Relaxed surfaces of MgO (Pm-3m)

Miller indices refer to the conventional cell with roughly a = 2.6 Å. A slab's termination, or an adsorbate's site, needn't be the most stable one. Unless it was free, the lattice is the bulk crystal's, which may come from another functional.

A (100) slab (12 Mg and 12 O atoms), relaxed in r2SCAN with the first 10 atoms held:
24
Lattice="3.7101 0 0 0 3.7101 0 0 0 30.0606" pbc="T T F"
Mg 0 0 12.407
Mg 1.855 1.855 12.407
O 1.855 0 13.719
O 0 1.855 13.719
Mg 0 0 15.03
Mg 1.855 1.855 15.03
O 1.855 0 16.342
O 0 1.855 16.342
Mg 0 0 17.654
Mg 1.855 1.855 17.654
Mg 0 0 7.457
O 1.855 0 8.115
O 0 1.855 8.115
Mg 1.855 1.855 8.764
Mg 0 0 10.131
O 1.855 0 11.09
O 0 1.855 11.09
O 1.855 0 18.971
O 0 1.855 18.971
Mg 1.855 1.855 19.93
Mg 0 0 21.296
O 1.855 0 21.946
O 0 1.855 21.946
Mg 1.855 1.855 22.604

A (100) slab (6 Mg and 6 O atoms), relaxed in r2SCAN with the first 4 atoms held:
12
Lattice="2.6234 0 0 0 2.6234 0 0 0 28.7489" pbc="T T F"
Mg 0 0 12.407
O 1.312 1.312 13.719
Mg 0 0 15.03
O 1.312 1.312 16.342
Mg 0 0 7.156
O 1.312 1.312 8.347
Mg 0 0 9.788
O 1.312 1.312 10.979
Mg 0 0 18.009
O 1.312 1.312 18.765
Mg 0 0 21.33
O 1.312 1.312 21.531

A (100) slab (6 Mg and 6 O atoms), relaxed in r2SCAN with the first 4 atoms held:
12
Lattice="2.6234 0 0 0 2.6234 0 0 0 28.7489" pbc="T T F"
Mg 0 0 12.407
O 1.312 1.312 13.719
Mg 0 0 15.03
O 1.312 1.312 16.342
Mg 0 0 7.158
O 1.312 1.312 8.377
Mg 0 0 9.788
O 1.312 1.312 11.006
Mg 0 0 17.934
O 1.312 1.312 18.713
Mg 0 0 21.14
O 1.312 1.312 21.36
